Relaxed surfaces of Sc3CoAs2 (Pnma)

Miller indices refer to the conventional cell with roughly a = 10.5 Å, b = 3.9 Å, c = 10.6 Å. A slab's termination, or an adsorbate's site, needn't be the most stable one. Unless it was free, the lattice is the bulk crystal's, which may come from another functional.

A (101) slab (16 As, 8 Co and 24 Sc atoms), relaxed in r2SCAN:
48
Lattice="3.8982 0 0 0 14.9116 0 0 0 29.4705" pbc="T T F"
Sc 0.975 10.643 7.483
Sc 2.924 13.689 8.059
As 2.924 8.969 8.674
As 2.924 1.375 8.775
Sc 0.975 7.076 8.786
Co 2.924 11.331 8.895
As 0.975 12.563 9.533
As 2.924 5.297 9.572
Sc 0.975 3.247 9.651
Sc 0.975 0.217 10.449
Sc 0.975 9.955 10.549
Co 0.975 5.799 10.904
Co 2.924 1.78 11.126
Sc 2.924 12.483 11.527
Sc 2.924 7.309 11.573
Sc 2.924 4.24 12.204
As 0.975 2.267 12.33
As 2.924 9.876 12.534
Co 0.975 11.129 13.059
As 0.975 6.083 13.278
Sc 2.924 0.54 13.363
As 0.975 13.487 13.361
Sc 0.975 8.825 14.246
Sc 2.924 11.742 14.587
Sc 0.975 3.17 14.884
Sc 2.924 6.086 15.224
As 2.924 1.424 16.109
Sc 0.975 14.372 16.107
As 2.924 8.829 16.193
Co 2.924 3.783 16.411
As 0.975 5.036 16.936
As 2.924 12.645 17.14
Sc 0.975 10.672 17.267
Sc 0.975 2.429 17.944
Sc 0.975 7.603 17.898
Co 0.975 13.132 18.345
Co 2.924 9.112 18.567
Sc 2.924 4.956 18.921
Sc 2.924 14.694 19.021
Sc 2.924 11.665 19.82
As 2.924 2.349 19.937
As 0.975 9.615 19.899
Co 0.975 3.581 20.575
Sc 2.924 7.836 20.685
As 0.975 13.536 20.696
As 0.975 5.943 20.797
Sc 0.975 1.223 21.411
Sc 2.924 4.268 21.987

A (100) slab (8 As, 4 Co and 12 Sc atoms), relaxed in r2SCAN:
24
Lattice="3.8982 0 0 0 10.6466 0 0 0 25.0522" pbc="T T F"
As 2.924 8.671 7.383
Sc 0.975 6.884 8.023
Sc 2.924 0.464 8.58
Co 0.975 9.368 8.635
As 2.924 5.438 9.315
Sc 0.975 3.208 9.55
Sc 2.924 8.533 10.204
As 0.975 10.625 10.598
Co 2.924 3.799 11.028
Sc 0.975 5.894 11.325
Sc 2.924 1.381 11.927
As 0.975 3.314 12.338
As 2.924 7.333 12.715
Sc 0.975 9.266 13.125
Sc 2.924 4.753 13.727
Co 0.975 6.848 14.024
As 2.924 0.022 14.454
Sc 0.975 2.113 14.848
Sc 2.924 7.439 15.502
As 0.975 5.208 15.738
Co 2.924 1.279 16.417
Sc 0.975 10.182 16.472
Sc 2.924 3.762 17.029
As 0.975 1.976 17.669

A (201) slab (24 As, 12 Co and 36 Sc atoms), relaxed in r2SCAN:
72
Lattice="3.8982 0 0 0 23.7151 0 0 0 27.857" pbc="T T F"
As 0.975 1.433 7.707
Sc 0.975 11.071 7.677
As 2.924 5.49 7.82
Sc 2.924 8.202 7.806
Sc 0.975 14.257 7.905
Sc 0.975 22.403 8.108
Sc 0.975 18.265 8.151
As 2.924 16.304 8.294
Co 2.924 12.416 8.547
Co 0.975 6.668 8.585
As 2.924 20.154 8.607
Sc 0.975 3.89 8.902
Sc 2.924 1.031 9.414
Co 0.975 16.29 9.742
As 0.975 8.674 9.809
Co 2.924 22.191 9.756
As 0.975 12.462 9.998
Sc 2.924 6.548 10.364
Sc 2.924 10.544 10.405
Sc 2.924 14.39 10.476
Sc 0.975 20.358 10.726
As 0.975 23.096 10.73
Sc 2.924 17.518 10.867
As 2.924 3.439 10.985
As 0.975 15.808 12.088
Sc 0.975 1.61 12.305
Sc 2.924 22.479 12.549
Sc 0.975 4.747 12.587
As 2.924 19.67 12.606
Sc 0.975 8.594 12.685
Sc 0.975 12.546 12.684
As 2.924 6.656 13.133
Co 2.924 2.796 13.313
As 2.924 10.495 13.259
Co 0.975 20.626 13.559
Sc 2.924 15.185 13.947
Sc 0.975 18.09 13.91
Co 2.924 12.649 14.298
Co 0.975 6.763 14.544
As 0.975 22.779 14.598
As 0.975 2.903 14.724
Sc 2.924 0.965 15.172
Sc 2.924 20.728 15.173
Sc 2.924 4.812 15.27
Sc 0.975 10.795 15.308
As 0.975 13.604 15.251
Sc 2.924 7.949 15.552
As 2.924 17.467 15.769
As 0.975 6.12 16.872
Sc 0.975 15.756 16.99
As 2.924 10.179 17.127
Sc 2.924 12.916 17.131
Sc 0.975 18.885 17.381
Sc 0.975 3.012 17.493
Sc 0.975 22.73 17.452
As 2.924 20.813 17.859
As 2.924 0.886 18.048
Co 0.975 11.084 18.101
Co 2.924 16.984 18.115
Sc 0.975 8.529 18.443
Sc 2.924 5.669 18.955
As 0.975 13.121 19.25
Co 2.924 2.891 19.272
Co 0.975 20.859 19.31
As 0.975 16.97 19.563
Sc 2.924 10.871 19.749
Sc 2.924 15.009 19.706
As 0.975 4.07 20.037
Sc 2.924 19.017 19.952
Sc 0.975 1.358 20.051
As 2.924 8.127 20.15
Sc 2.924 22.204 20.18

A (102) slab (24 As, 12 Co and 36 Sc atoms), relaxed in r2SCAN with the first 42 atoms held:
72
Lattice="3.8982 0 0 0 23.4387 0 0 0 31.6995" pbc="T T F"
As 2.924 3.466 12.192
Sc 2.924 14.211 12.462
Sc 2.924 20.061 12.481
As 2.924 22.951 12.489
Sc 0.975 1.594 12.856
As 0.975 12.359 13.064
Sc 0.975 17.157 13.096
Co 0.975 4.342 13.209
Sc 2.924 5.971 13.368
As 2.924 8.696 13.428
Co 0.975 10.033 13.54
Co 2.924 18.242 14.321
As 0.975 19.579 14.433
Sc 0.975 22.304 14.493
Co 2.924 0.494 14.652
Sc 2.924 11.118 14.765
As 2.924 15.915 14.796
Sc 2.924 3.242 15.004
As 0.975 5.323 15.371
Sc 0.975 8.214 15.38
Sc 0.975 14.064 15.398
As 0.975 1.37 15.668
Sc 0.975 17.435 16.265
Sc 2.924 20.141 16.338
As 2.924 12.767 16.935
Sc 2.924 0.073 17.205
Sc 2.924 5.924 17.223
As 2.924 8.814 17.232
Sc 0.975 10.895 17.599
Sc 0.975 3.019 17.838
As 0.975 21.661 17.806
Co 0.975 13.643 17.951
Sc 2.924 15.272 18.11
As 2.924 17.997 18.17
Co 0.975 19.334 18.282
Co 2.924 4.105 19.063
As 0.975 5.442 19.175
Sc 0.975 8.167 19.235
Co 2.924 9.796 19.394
As 2.924 1.778 19.539
Sc 2.924 20.419 19.507
Sc 2.924 12.544 19.746
As 2.924 17.603 7.625
As 2.924 13.602 7.827
Sc 2.924 10.91 8.003
Sc 0.975 15.684 8.019
Sc 0.975 7.785 8.405
Co 0.975 18.463 8.569
Sc 2.924 20.086 8.809
Co 2.924 8.893 9.504
As 0.975 10.274 9.723
Sc 0.975 13.005 9.771
Co 2.924 14.736 9.914
As 2.924 6.586 10.073
Sc 2.924 17.352 10.359
As 0.975 19.37 10.716
Sc 0.975 22.147 10.747
Sc 0.975 4.843 10.794
As 0.975 15.498 10.951
Sc 0.975 8.129 11.522
Sc 2.924 10.817 11.629
Sc 0.975 17.324 19.878
Sc 0.975 23.348 19.961
As 0.975 14.656 20.084
As 0.975 10.695 20.472
Sc 0.975 3.323 21.05
Sc 2.924 6.033 21.048
Sc 2.924 9.319 21.821
As 0.975 7.578 22.513
As 2.924 3.931 22.883
Co 0.975 5.287 22.984
Sc 2.924 6.301 24.098
